Relaxed structures: In0.25Ga0.75As/Al0.125Ga0.875As0.75P0.25 on GaAs(001)

Each layer is strained to the substrate's lattice, and an alloy is one quasirandom cell.

A superlattice of the two layers (Al4As43Ga37In7P5), relaxed in r2SCAN:
96
Lattice="7.9917 0 0 0 7.9917 0 0 0 34.2381" pbc="T T T"
In 7.944 0.002 0.738
Ga 4.041 4.039 0.713
Ga 7.941 3.998 0.724
Ga 4.051 7.943 0.72
As 1.997 4.006 2.033
As 2.103 7.982 2.128
As 5.988 3.998 2.228
As 5.9 0.001 2.317
In 2.019 2.024 3.686
Ga 5.965 2.018 3.709
In 2.007 5.968 3.706
Ga 5.981 5.977 3.686
As 4.08 2.01 5.244
As 7.903 1.999 5.202
As 4.104 5.98 5.211
As 7.882 5.992 5.193
Ga 4.044 4.011 6.617
Ga 7.939 4.006 6.611
Ga 4.046 7.975 6.617
Ga 7.943 7.981 6.61
As 2.007 4.079 7.941
As 1.999 7.904 7.961
As 5.996 0.004 8.092
As 5.981 3.994 8.073
In 2.024 2.008 9.488
Ga 5.981 2.012 9.487
Ga 2.022 5.978 9.464
Ga 5.986 5.982 9.477
As 7.988 5.911 10.845
As 7.889 2.088 10.944
As 4.019 5.995 10.93
As 4.111 1.993 11.026
Ga 4.05 4.016 12.391
Ga 7.935 4.025 12.384
Ga 4.065 7.969 12.401
In 7.938 7.967 12.407
As 1.993 3.999 13.69
As 2.103 0.001 13.789
As 5.994 4.023 13.907
As 5.906 7.976 14.008
In 2.008 2.029 15.357
Ga 5.978 2.027 15.365
In 2.016 5.967 15.357
Ga 5.971 5.974 15.398
As 4.087 2.018 16.894
As 7.896 2.002 16.874
As 4.08 5.976 16.91
As 7.904 5.994 16.867
Al 4.027 0.004 18.274
Ga 4.028 3.994 18.308
Ga 7.95 4.008 18.28
Ga 7.941 7.983 18.282
As 1.995 7.986 19.641
As 1.989 4.001 19.657
As 5.994 4.004 19.736
As 5.979 7.985 19.739
Al 1.986 1.993 21.049
Ga 5.997 2.006 21.121
Ga 2.031 5.996 21.083
Ga 5.952 5.986 21.153
As 0.019 2.005 22.497
As 3.969 2.006 22.468
As 0.017 5.986 22.493
P 3.971 5.985 22.468
Ga 3.944 4.041 23.847
Ga 3.985 7.946 23.809
Ga 0.051 3.999 23.916
Ga 0.005 7.989 23.882
P 2.021 4.004 25.247
As 5.971 4.004 25.237
As 2.019 7.985 25.247
As 5.968 7.982 25.238
Ga 2.049 2.043 26.598
Ga 5.939 1.999 26.636
Ga 2.042 5.949 26.608
Ga 5.946 5.991 26.647
As 0.011 2.004 27.987
P 3.981 1.999 27.974
As 0.01 5.986 27.986
P 3.981 5.991 27.973
Ga 3.99 3.996 29.271
Al 3.975 7.989 29.289
Ga 0.008 4.003 29.397
Ga 0.019 7.982 29.39
As 2.05 3.999 30.749
As 5.947 4.002 30.711
As 5.962 7.982 30.722
As 2.033 7.983 30.782
Ga 5.959 2.007 32.102
Ga 5.925 5.981 32.137
Al 2.033 2.01 32.161
Ga 2.08 5.974 32.195
As 7.967 2.089 33.463
As 7.969 5.907 33.468
As 4.026 1.993 33.584
P 4.035 5.993 33.579
